Relaxed structures from a DFT study of B at the Σ5 (310)[001] symmetric tilt grain boundary in bcc Mo

They can include metastable forms and reference structures, such as a clean host or a free molecule. Learned potentials proposed many of the starting structures, and made any amorphous part.

A periodic cell (BMo130), relaxed in r2SCAN with the first 15 atoms held:
131
Lattice="7.8769 4.9818 0 -7.8769 4.9818 0 0 0 26.3914" pbc="T T T"
Mo -4.726 4.444 0
Mo -1.575 4.444 0
Mo 1.575 4.444 0
Mo 4.726 4.444 0
Mo 0 9.426 0
Mo -1.998 1.502 1.194
Mo 1.153 1.502 1.194
Mo -3.573 6.484 1.194
Mo -0.422 6.484 1.194
Mo 2.728 6.484 1.194
Mo -1.153 1.502 25.198
Mo 1.998 1.502 25.198
Mo -2.728 6.484 25.198
Mo 0.422 6.484 25.198
Mo 3.573 6.484 25.198
Mo -3.458 3.497 2.109
Mo -0.307 3.497 2.107
Mo 2.844 3.498 2.107
Mo -1.882 8.48 2.108
Mo 1.269 8.479 2.107
Mo -0.32 0.486 3.105
Mo -5.047 5.468 3.103
Mo -1.894 5.467 3.105
Mo 1.256 5.467 3.106
Mo 4.406 5.468 3.105
Mo -1.88 2.495 4.11
Mo 1.272 2.495 4.108
Mo -3.454 7.478 4.107
Mo -0.303 7.478 4.109
Mo 2.847 7.478 4.109
Mo -6.598 4.479 5.09
Mo -3.446 4.48 5.093
Mo -0.296 4.481 5.092
Mo 2.854 4.482 5.091
Mo 6.005 4.481 5.094
Mo -0.292 1.49 6.082
Mo -5.019 6.469 6.075
Mo -1.866 6.469 6.081
Mo 1.283 6.471 6.085
Mo 4.435 6.471 6.083
Mo -5.012 3.489 7.091
Mo -1.86 3.488 7.09
Mo 1.289 3.487 7.086
Mo 4.444 3.487 7.081
Mo -0.285 8.469 7.091
Mo -6.577 5.473 8.074
Mo -3.425 5.475 8.082
Mo -0.278 5.479 8.087
Mo 2.876 5.487 8.084
Mo 6.029 5.482 8.089
Mo 2.892 2.482 9.036
Mo -3.419 2.483 9.067
Mo -0.27 2.481 9.067
Mo -1.837 7.459 9.057
Mo 1.304 7.464 9.071
Mo 1.305 4.497 10.049
Mo 4.471 4.511 10.038
Mo -4.995 4.479 10.075
Mo -1.844 4.483 10.078
Mo -0.277 9.461 10.078
Mo 1.344 1.461 11.01
Mo -3.391 6.447 11.046
Mo -1.82 1.483 11.101
Mo -0.26 6.444 11.094
Mo 2.884 6.474 11.085
Mo 2.89 3.513 11.89
Mo -0.243 3.432 12.015
Mo -3.481 3.464 11.986
Mo -1.923 8.449 11.983
Mo 1.216 8.462 11.991
Mo 0.004 0.573 13.241
B 1.577 2.233 13.196
Mo -1.573 5.488 13.2
Mo 1.579 5.513 13.194
Mo 4.731 5.486 13.19
Mo -4.724 5.556 13.152
Mo 3.399 3.433 14.379
Mo -2.799 3.467 14.411
Mo -1.239 8.446 14.407
Mo 1.94 8.459 14.403
Mo 0.265 3.512 14.504
Mo -1.332 1.466 15.344
Mo 3.415 6.445 15.298
Mo -2.902 6.465 15.291
Mo 0.271 6.475 15.308
Mo 1.811 1.461 15.382
Mo -4.448 4.482 16.315
Mo 1.847 4.498 16.343
Mo 4.996 4.484 16.314
Mo 0.27 9.463 16.317
Mo -1.319 4.514 16.354
Mo -2.886 2.479 17.335
Mo 3.426 2.483 17.326
Mo -1.303 7.466 17.324
Mo 1.85 7.465 17.322
Mo 0.263 2.482 17.356
Mo -6.023 5.474 18.32
Mo -2.875 5.484 18.305
Mo 0.277 5.488 18.31
Mo 3.432 5.48 18.307
Mo 6.578 5.477 18.312
Mo -4.442 3.488 19.301
Mo -1.293 3.488 19.311
Mo 1.862 3.488 19.306
Mo 5.011 3.489 19.302
Mo 0.285 8.471 19.301
Mo 0.291 1.488 20.316
Mo -4.435 6.472 20.31
Mo -1.285 6.472 20.309
Mo 1.867 6.472 20.307
Mo 5.016 6.47 20.31
Mo -6.001 4.479 21.303
Mo -2.851 4.481 21.299
Mo 0.3 4.482 21.301
Mo 3.451 4.481 21.3
Mo 6.601 4.479 21.299
Mo -1.271 2.496 22.286
Mo 1.88 2.496 22.285
Mo -2.846 7.478 22.283
Mo 0.305 7.479 22.283
Mo 3.454 7.478 22.283
Mo 0.321 0.487 23.289
Mo -4.405 5.468 23.287
Mo -1.255 5.469 23.286
Mo 1.895 5.469 23.286
Mo 5.046 5.468 23.286
Mo -2.844 3.498 24.287
Mo 0.306 3.498 24.287
Mo 3.457 3.497 24.287
Mo -1.269 8.479 24.285
Mo 1.882 8.479 24.288

A periodic cell (BMo130), relaxed in r2SCAN with the first 15 atoms held:
131
Lattice="7.8769 4.9818 0 -7.8769 4.9818 0 0 0 26.3914" pbc="T T T"
Mo -4.726 4.444 0
Mo -1.575 4.444 0
Mo 1.575 4.444 0
Mo 4.726 4.444 0
Mo 0 9.426 0
Mo -1.998 1.502 1.194
Mo 1.153 1.502 1.194
Mo -3.573 6.484 1.194
Mo -0.422 6.484 1.194
Mo 2.728 6.484 1.194
Mo -1.153 1.502 25.198
Mo 1.998 1.502 25.198
Mo -2.728 6.484 25.198
Mo 0.422 6.484 25.198
Mo 3.573 6.484 25.198
Mo -3.485 3.478 2.106
Mo -0.334 3.478 2.105
Mo 2.817 3.478 2.106
Mo -1.91 8.461 2.107
Mo 1.241 8.461 2.104
Mo -0.358 0.456 3.102
Mo -5.085 5.437 3.1
Mo -1.935 5.438 3.1
Mo 1.217 5.437 3.101
Mo 4.368 5.436 3.102
Mo -1.936 2.452 4.11
Mo 1.214 2.451 4.111
Mo -3.512 7.434 4.111
Mo -0.363 7.433 4.11
Mo 2.789 7.432 4.106
Mo -6.67 4.424 5.087
Mo -3.518 4.425 5.087
Mo -0.368 4.423 5.086
Mo 2.784 4.425 5.089
Mo 5.934 4.427 5.091
Mo -0.378 1.423 6.086
Mo -5.104 6.404 6.082
Mo -1.952 6.406 6.079
Mo 1.199 6.402 6.081
Mo 4.35 6.402 6.086
Mo -5.113 3.403 7.076
Mo -1.963 3.409 7.094
Mo 1.191 3.413 7.091
Mo 4.342 3.409 7.096
Mo -0.387 8.388 7.088
Mo -6.703 5.393 8.064
Mo -3.54 5.381 8.066
Mo -0.392 5.374 8.066
Mo 2.764 5.386 8.075
Mo 5.909 5.39 8.085
Mo -3.535 2.369 9.074
Mo -0.396 2.391 9.074
Mo 2.757 2.391 9.062
Mo -1.981 7.367 9.06
Mo 1.173 7.353 9.053
Mo -5.167 4.332 9.999
Mo -2.002 4.368 10.092
Mo 1.182 4.37 10.076
Mo 4.337 4.37 10.098
Mo -0.427 9.347 10.074
Mo 1.202 1.372 11.03
Mo -3.592 6.287 11.034
Mo -0.409 6.3 10.988
Mo 2.801 6.343 11.03
Mo -1.919 1.385 11.065
Mo -0.487 3.432 12.048
Mo 0.949 8.205 12.043
Mo -3.744 3.4 12.064
Mo 2.69 3.427 12.056
Mo -2.119 8.313 12.075
B -5.475 4.852 12.23
Mo 0.068 0.538 13.183
Mo 4.779 5.546 13.192
Mo 1.645 5.563 13.232
Mo -1.4 5.609 13.272
Mo -4.202 5.94 13.554
Mo -5.796 3.698 14.347
Mo -2.68 3.596 14.401
Mo 0.462 3.559 14.414
Mo -1.12 8.587 14.419
Mo 3.579 3.649 14.454
Mo -1.193 1.595 15.297
Mo 0.409 6.603 15.305
Mo 3.529 6.629 15.278
Mo 1.971 1.635 15.393
Mo -2.688 6.635 15.446
Mo -4.316 4.611 16.346
Mo -1.163 4.593 16.341
Mo 1.959 4.63 16.347
Mo 5.124 4.63 16.35
Mo 0.412 9.594 16.306
Mo -2.761 2.592 17.326
Mo 0.385 2.585 17.341
Mo 1.973 7.586 17.306
Mo 3.54 2.603 17.365
Mo -1.166 7.578 17.351
Mo -5.916 5.574 18.33
Mo -2.761 5.571 18.341
Mo 0.392 5.579 18.316
Mo 3.535 5.587 18.308
Mo 6.689 5.579 18.314
Mo -4.347 3.571 19.308
Mo -1.197 3.57 19.311
Mo 1.95 3.575 19.315
Mo 5.106 3.578 19.321
Mo 0.383 8.556 19.304
Mo 0.366 1.559 20.318
Mo -4.36 6.542 20.321
Mo -1.206 6.544 20.322
Mo 1.943 6.545 20.308
Mo 5.095 6.545 20.312
Mo -5.939 4.538 21.308
Mo -2.788 4.537 21.31
Mo 0.363 4.54 21.304
Mo 3.513 4.543 21.304
Mo 6.663 4.541 21.304
Mo -1.22 2.543 22.287
Mo 1.93 2.544 22.289
Mo -2.795 7.525 22.291
Mo 0.356 7.526 22.285
Mo 3.507 7.526 22.287
Mo 0.353 0.52 23.288
Mo -4.373 5.503 23.289
Mo -1.222 5.502 23.291
Mo 1.928 5.503 23.286
Mo 5.078 5.502 23.286
Mo -2.826 3.515 24.288
Mo 0.325 3.516 24.287
Mo 3.476 3.517 24.286
Mo -1.25 8.498 24.285
Mo 1.901 8.497 24.286

A periodic cell (BMo129), relaxed in r2SCAN with the first 15 atoms held:
130
Lattice="7.8769 4.9818 0 -7.8769 4.9818 0 0 0 26.3914" pbc="T T T"
Mo -4.726 4.444 0
Mo -1.575 4.444 0
Mo 1.575 4.444 0
Mo 4.726 4.444 0
Mo 0 9.426 0
Mo -1.998 1.502 1.194
Mo 1.153 1.502 1.194
Mo -3.573 6.484 1.194
Mo -0.422 6.484 1.194
Mo 2.728 6.484 1.194
Mo -1.153 1.502 25.198
Mo 1.998 1.502 25.198
Mo -2.728 6.484 25.198
Mo 0.422 6.484 25.198
Mo 3.573 6.484 25.198
Mo -3.459 3.508 2.123
Mo -0.308 3.509 2.124
Mo 2.843 3.509 2.124
Mo -1.884 8.49 2.122
Mo 1.267 8.49 2.121
Mo -0.321 0.501 3.121
Mo -5.045 5.485 3.119
Mo -1.897 5.486 3.126
Mo 1.253 5.484 3.119
Mo 4.404 5.482 3.123
Mo -1.881 2.517 4.126
Mo 1.271 2.518 4.129
Mo -3.455 7.497 4.133
Mo -0.307 7.495 4.129
Mo 2.845 7.499 4.131
Mo -6.602 4.505 5.114
Mo -3.45 4.508 5.122
Mo -0.299 4.509 5.121
Mo 2.854 4.505 5.123
Mo 6.002 4.504 5.116
Mo -0.294 1.519 6.105
Mo -5.017 6.499 6.112
Mo -1.87 6.505 6.135
Mo 1.28 6.498 6.109
Mo 4.429 6.498 6.112
Mo -5.013 3.518 7.128
Mo -1.868 3.52 7.121
Mo 1.288 3.524 7.125
Mo 4.438 3.52 7.132
Mo -0.291 8.5 7.111
Mo -6.567 5.522 8.092
Mo -3.431 5.522 8.138
Mo -0.286 5.524 8.128
Mo 2.871 5.51 8.127
Mo 6.015 5.516 8.11
Mo -3.431 2.509 9.1
Mo -0.281 2.527 9.081
Mo 2.888 2.518 9.113
Mo 1.296 7.491 9.092
Mo -1.859 7.515 9.168
Mo -0.257 9.533 10.047
Mo -4.995 4.541 10.108
Mo -1.87 4.529 10.122
Mo 1.287 4.543 10.102
Mo 4.478 4.506 10.163
Mo -1.837 1.474 11.115
Mo 1.322 1.525 11.074
Mo 2.871 6.488 11.121
Mo -0.314 6.546 11.15
Mo -3.354 6.571 11.208
B -1.501 9 11.867
Mo -3.539 3.49 12
Mo -0.358 3.491 11.979
Mo 2.733 3.494 12.013
Mo 1.148 8.521 11.981
Mo 4.803 5.279 13.141
Mo 0.011 0.546 13.176
Mo -1.58 5.413 13.203
Mo -4.713 5.521 13.191
Mo 1.562 5.51 13.203
Mo -1.293 8.369 14.111
Mo -2.765 3.395 14.388
Mo 0.39 3.433 14.391
Mo 3.499 3.428 14.406
Mo 1.98 8.409 14.361
Mo 3.443 6.412 15.25
Mo -1.298 1.408 15.273
Mo 1.847 1.43 15.299
Mo -2.881 6.411 15.267
Mo 0.256 6.439 15.254
Mo 0.277 9.417 16.232
Mo -4.432 4.445 16.284
Mo -1.277 4.444 16.287
Mo 5.031 4.437 16.268
Mo 1.868 4.466 16.289
Mo -1.279 7.433 17.239
Mo -2.858 2.434 17.289
Mo 0.29 2.436 17.293
Mo 3.446 2.441 17.3
Mo 1.865 7.431 17.279
Mo -6.003 5.444 18.274
Mo -2.849 5.445 18.273
Mo 3.453 5.449 18.265
Mo 6.601 5.437 18.261
Mo 0.3 5.451 18.271
Mo -4.421 3.459 19.266
Mo -1.272 3.457 19.27
Mo 1.88 3.463 19.27
Mo 5.034 3.456 19.265
Mo 0.304 8.444 19.254
Mo 0.307 1.464 20.279
Mo -4.419 6.445 20.283
Mo -1.268 6.45 20.267
Mo 1.882 6.447 20.278
Mo 5.033 6.444 20.278
Mo -5.989 4.461 21.274
Mo -2.837 4.461 21.275
Mo 0.314 4.463 21.277
Mo 3.464 4.462 21.271
Mo 6.615 4.46 21.271
Mo -1.258 2.479 22.263
Mo 1.893 2.481 22.261
Mo -2.833 7.462 22.261
Mo 0.318 7.463 22.257
Mo 3.467 7.462 22.261
Mo 0.328 0.476 23.271
Mo -4.398 5.458 23.274
Mo -1.247 5.46 23.269
Mo 1.903 5.459 23.272
Mo 5.054 5.458 23.271
Mo -2.836 3.493 24.272
Mo 0.315 3.493 24.273
Mo 3.466 3.494 24.27
Mo -1.26 8.474 24.271
Mo 1.89 8.474 24.271

A slab (BMo130), relaxed in r2SCAN with the first 15 atoms held:
131
Lattice="7.8769 4.9818 0 -7.8769 4.9818 0 0 0 37.72" pbc="T T F"
Mo -1.161 1.522 17.173
Mo 1.989 1.522 17.173
Mo -2.737 6.504 17.173
Mo 0.414 6.504 17.173
Mo 3.565 6.504 17.173
Mo -4.721 4.457 18.357
Mo -1.57 4.457 18.357
Mo 1.581 4.457 18.357
Mo 4.732 4.457 18.357
Mo 0.005 9.439 18.357
Mo -1.973 1.498 19.564
Mo 1.178 1.498 19.564
Mo -3.548 6.48 19.564
Mo -0.397 6.48 19.564
Mo 2.754 6.48 19.564
Mo -2.823 3.407 6.493
Mo 0.327 3.407 6.493
Mo 3.478 3.407 6.493
Mo -1.248 8.389 6.493
Mo 1.903 8.389 6.493
Mo -1.251 1.571 7.282
Mo 1.899 1.571 7.282
Mo -2.827 6.553 7.282
Mo 0.324 6.553 7.282
Mo 3.475 6.553 7.282
Mo -4.403 4.505 8.245
Mo -1.253 4.505 8.246
Mo 1.898 4.505 8.245
Mo 5.049 4.505 8.245
Mo 0.323 9.487 8.245
Mo -2.825 2.498 9.289
Mo 0.326 2.498 9.289
Mo 3.477 2.498 9.289
Mo -1.25 7.48 9.289
Mo 1.901 7.48 9.289
Mo -5.977 5.487 10.256
Mo -2.826 5.487 10.256
Mo 0.325 5.487 10.256
Mo 3.475 5.487 10.256
Mo 6.626 5.487 10.256
Mo -4.399 3.505 11.27
Mo -1.248 3.505 11.27
Mo 1.902 3.505 11.27
Mo 5.053 3.505 11.27
Mo 0.327 8.487 11.27
Mo 0.321 1.515 12.264
Mo -4.406 6.497 12.265
Mo -1.255 6.497 12.265
Mo 1.896 6.497 12.265
Mo 5.047 6.497 12.264
Mo -5.982 4.505 13.257
Mo -2.831 4.506 13.257
Mo 0.32 4.506 13.257
Mo 3.471 4.506 13.257
Mo 6.622 4.506 13.257
Mo -1.253 2.519 14.249
Mo 1.898 2.519 14.248
Mo -2.828 7.501 14.248
Mo 0.323 7.501 14.249
Mo 3.474 7.501 14.248
Mo 0.328 0.511 15.247
Mo -4.399 5.493 15.247
Mo -1.248 5.492 15.247
Mo 1.903 5.492 15.247
Mo 5.054 5.492 15.246
Mo -2.841 3.52 16.249
Mo 0.31 3.52 16.249
Mo 3.461 3.52 16.249
Mo -1.265 8.501 16.249
Mo 1.886 8.501 16.249
Mo -3.456 3.493 20.469
Mo -0.305 3.494 20.466
Mo 2.845 3.494 20.466
Mo -1.881 8.476 20.471
Mo 1.27 8.474 20.467
Mo -0.319 0.481 21.473
Mo -5.046 5.462 21.473
Mo -1.896 5.463 21.474
Mo 1.256 5.464 21.479
Mo 4.407 5.462 21.475
Mo -1.888 2.494 22.482
Mo 1.264 2.494 22.487
Mo -3.464 7.476 22.482
Mo -0.312 7.475 22.484
Mo 2.837 7.475 22.484
Mo -6.61 4.475 23.457
Mo -3.459 4.479 23.465
Mo -0.307 4.479 23.461
Mo 2.841 4.479 23.461
Mo 5.992 4.479 23.466
Mo -0.307 1.487 24.456
Mo -5.037 6.47 24.456
Mo -1.886 6.468 24.458
Mo 1.266 6.471 24.471
Mo 4.418 6.468 24.458
Mo -5.041 3.487 25.463
Mo -1.892 3.484 25.457
Mo 1.258 3.488 25.463
Mo 4.409 3.484 25.458
Mo -0.317 8.468 25.463
Mo -6.618 5.462 26.439
Mo -3.463 5.474 26.461
Mo -0.316 5.478 26.462
Mo 2.835 5.478 26.462
Mo 5.982 5.474 26.461
Mo -0.327 2.489 27.448
Mo 2.856 2.49 27.447
Mo -3.47 2.47 27.454
Mo -1.877 7.452 27.454
Mo 1.265 7.454 27.476
Mo -5.021 4.449 28.446
Mo -1.886 4.466 28.422
Mo 1.265 4.472 28.445
Mo 4.416 4.466 28.421
Mo -0.325 9.43 28.445
Mo 1.264 1.466 29.347
Mo -1.885 1.496 29.481
Mo -3.464 6.478 29.481
Mo -0.314 6.464 29.511
Mo 2.842 6.463 29.512
Mo -3.436 3.539 30.412
Mo -1.921 8.52 30.412
Mo 1.261 8.552 30.438
Mo -0.279 3.485 30.473
Mo 2.801 3.487 30.475
Mo -1.956 5.381 31.245
Mo 4.485 5.382 31.245
Mo 1.263 5.483 31.239
Mo -0.235 0.581 31.273
Mo -5.117 5.562 31.271
B 1.262 2.212 31.552

A slab (BMo129), relaxed in r2SCAN with the first 15 atoms held:
130
Lattice="7.8769 4.9818 0 -7.8769 4.9818 0 0 0 37.72" pbc="T T F"
Mo -1.161 1.522 17.173
Mo 1.989 1.522 17.173
Mo -2.737 6.504 17.173
Mo 0.414 6.504 17.173
Mo 3.565 6.504 17.173
Mo -4.721 4.457 18.357
Mo -1.57 4.457 18.357
Mo 1.581 4.457 18.357
Mo 4.732 4.457 18.357
Mo 0.005 9.439 18.357
Mo -1.973 1.498 19.564
Mo 1.178 1.498 19.564
Mo -3.548 6.48 19.564
Mo -0.397 6.48 19.564
Mo 2.754 6.48 19.564
Mo -2.822 3.407 6.494
Mo 0.329 3.407 6.494
Mo 3.48 3.407 6.494
Mo -1.246 8.389 6.494
Mo 1.904 8.389 6.494
Mo -1.25 1.571 7.283
Mo 1.901 1.571 7.283
Mo -2.825 6.553 7.283
Mo 0.326 6.553 7.283
Mo 3.476 6.553 7.283
Mo -4.402 4.505 8.246
Mo -1.251 4.505 8.246
Mo 1.9 4.505 8.246
Mo 5.05 4.505 8.246
Mo 0.324 9.487 8.247
Mo -2.824 2.498 9.29
Mo 0.327 2.498 9.29
Mo 3.478 2.498 9.29
Mo -1.248 7.48 9.29
Mo 1.902 7.48 9.29
Mo -5.976 5.487 10.257
Mo -2.825 5.487 10.257
Mo 0.326 5.487 10.257
Mo 3.477 5.487 10.257
Mo 6.627 5.487 10.257
Mo -4.398 3.505 11.271
Mo -1.247 3.505 11.271
Mo 1.903 3.505 11.271
Mo 5.054 3.505 11.271
Mo 0.328 8.487 11.271
Mo 0.321 1.515 12.265
Mo -4.405 6.497 12.265
Mo -1.254 6.497 12.265
Mo 1.897 6.497 12.265
Mo 5.048 6.497 12.265
Mo -5.981 4.505 13.258
Mo -2.83 4.505 13.258
Mo 0.321 4.506 13.258
Mo 3.472 4.506 13.258
Mo 6.622 4.506 13.258
Mo -1.252 2.519 14.249
Mo 1.899 2.519 14.249
Mo -2.827 7.501 14.249
Mo 0.323 7.501 14.249
Mo 3.474 7.501 14.249
Mo 0.329 0.51 15.247
Mo -4.398 5.493 15.247
Mo -1.247 5.493 15.247
Mo 1.904 5.493 15.247
Mo 5.054 5.492 15.247
Mo -2.84 3.52 16.25
Mo 0.31 3.52 16.249
Mo 3.461 3.52 16.249
Mo -1.265 8.502 16.25
Mo 1.886 8.502 16.25
Mo -3.455 3.493 20.467
Mo -0.304 3.493 20.468
Mo 2.846 3.494 20.467
Mo -1.88 8.475 20.467
Mo 1.27 8.476 20.468
Mo -0.318 0.48 21.473
Mo -5.044 5.463 21.473
Mo -1.894 5.461 21.474
Mo 1.257 5.462 21.474
Mo 4.407 5.462 21.473
Mo -1.888 2.491 22.484
Mo 1.263 2.493 22.482
Mo -3.462 7.476 22.485
Mo -0.312 7.475 22.484
Mo 2.839 7.475 22.482
Mo -6.61 4.478 23.462
Mo -3.459 4.478 23.46
Mo -0.308 4.478 23.46
Mo 2.844 4.478 23.462
Mo 5.994 4.476 23.462
Mo -0.308 1.485 24.454
Mo -5.033 6.47 24.461
Mo -1.883 6.468 24.457
Mo 1.266 6.47 24.461
Mo 4.418 6.466 24.455
Mo -5.037 3.486 25.458
Mo -1.89 3.479 25.463
Mo 1.257 3.485 25.458
Mo 4.409 3.49 25.465
Mo -0.314 8.472 25.464
Mo -3.471 5.479 26.445
Mo -0.309 5.48 26.444
Mo -6.617 5.474 26.46
Mo 2.836 5.474 26.459
Mo 5.987 5.47 26.459
Mo -3.469 2.466 27.447
Mo -0.301 2.467 27.446
Mo 2.839 2.471 27.457
Mo -1.886 7.455 27.459
Mo 1.268 7.452 27.457
Mo -5.023 4.457 28.428
Mo -1.884 4.458 28.387
Mo 1.254 4.457 28.429
Mo 4.417 4.461 28.442
Mo -0.31 9.442 28.441
Mo -1.885 1.486 29.495
Mo 1.284 1.489 29.491
Mo -3.439 6.468 29.47
Mo -0.333 6.469 29.471
Mo 2.821 6.472 29.49
Mo -3.43 3.559 30.395
Mo -0.352 3.561 30.392
Mo 2.829 3.554 30.431
Mo 1.268 8.533 30.432
Mo -1.89 8.516 30.471
B -1.889 5.21 30.613
Mo -0.317 0.382 31.229
Mo -5.037 5.428 31.211
Mo 1.263 5.429 31.211
Mo 4.423 5.367 31.23
